Relaxed crystal structures

SrMgBi2 (I4/mmm), relaxed in r2SCAN+rVV10:
{"group": "I4/mmm", "cell": {"a": 4.601, "c": 23.869}, "sites": [["Sr", "4e", 0, 0, 0.111], ["Mg", "4d", 0, 0.5, 0.25], ["Bi", "4c", 0, 0.5, 0], ["Bi", "4e", 0, 0, 0.328]]}

NaMgBi2 (I4/mmm), relaxed in r2SCAN+rVV10:
{"group": "I4/mmm", "cell": {"a": 4.473, "c": 23.988}, "sites": [["Na", "4e", 0, 0, 0.116], ["Mg", "4d", 0, 0.5, 0.25], ["Bi", "4c", 0, 0.5, 0], ["Bi", "4e", 0, 0, 0.3311]]}

Ca2Rh3Bi5 (Cmc21), relaxed in r2SCAN+rVV10:
{"group": "Cmc2_1", "cell": {"a": 4.545, "b": 27.352, "c": 7.581}, "sites": [["Ca", "4a", 0, 0.0249, 0], ["Ca", "4a", 0, 0.3308, 0.0315], ["Rh", "4a", 0, 0.1033, 0.7454], ["Rh", "4a", 0, 0.2755, 0.5461], ["Rh", "4a", 0, 0.4481, 0.7858], ["Bi", "4a", 0, 0.0954, 0.3793], ["Bi", "4a", 0, 0.2018, 0.8224], ["Bi", "4a", 0, 0.212, 0.2549], ["Bi", "4a", 0, 0.381, 0.498], ["Bi", "4a", 0, 0.4566, 0.1674]]}

Ca2Rh3Bi5 (Ibam), relaxed in r2SCAN+rVV10:
{"group": "Ibam", "cell": {"a": 11.088, "b": 12.793, "c": 6.978}, "sites": [["Ca", "8j", 0.2757, 0.3366, 0], ["Rh", "8j", 0.107, 0.1447, 0], ["Rh", "4b", 0.5, 0, 0.25], ["Bi", "4a", 0, 0, 0.25], ["Bi", "8g", 0, 0.2763, 0.25], ["Bi", "8j", 0.3277, 0.0691, 0]]}

Tl5PbBi2 (Pbam), relaxed in r2SCAN+rVV10:
{"group": "Pbam", "cell": {"a": 7.019, "b": 14.096, "c": 4.913}, "sites": [["Tl", "2a", 0, 0, 0], ["Tl", "4g", 0.0124, 0.2525, 0], ["Tl", "4h", 0.2363, 0.8734, 0.5], ["Pb", "2c", 0, 0.5, 0], ["Bi", "4h", 0.2375, 0.6219, 0.5]]}

Pb3Bi (Pm-3m), relaxed in r2SCAN+rVV10:
{"group": "Pm-3m", "cell": {"a": 4.979}, "sites": [["Bi", "1a", 0, 0, 0], ["Pb", "3c", 0, 0.5, 0.5]]}

In5Bi2Te (I4/mcm), no spin, relaxed in r2SCAN+rVV10:
{"group": "I4/mcm", "cell": {"a": 8.468, "c": 12.713}, "sites": [["In", "4c", 0, 0, 0], ["In", "16l", 0.1441, 0.6441, 0.1645], ["Te", "4a", 0, 0, 0.25], ["Bi", "8h", 0.3419, 0.8419, 0]]}
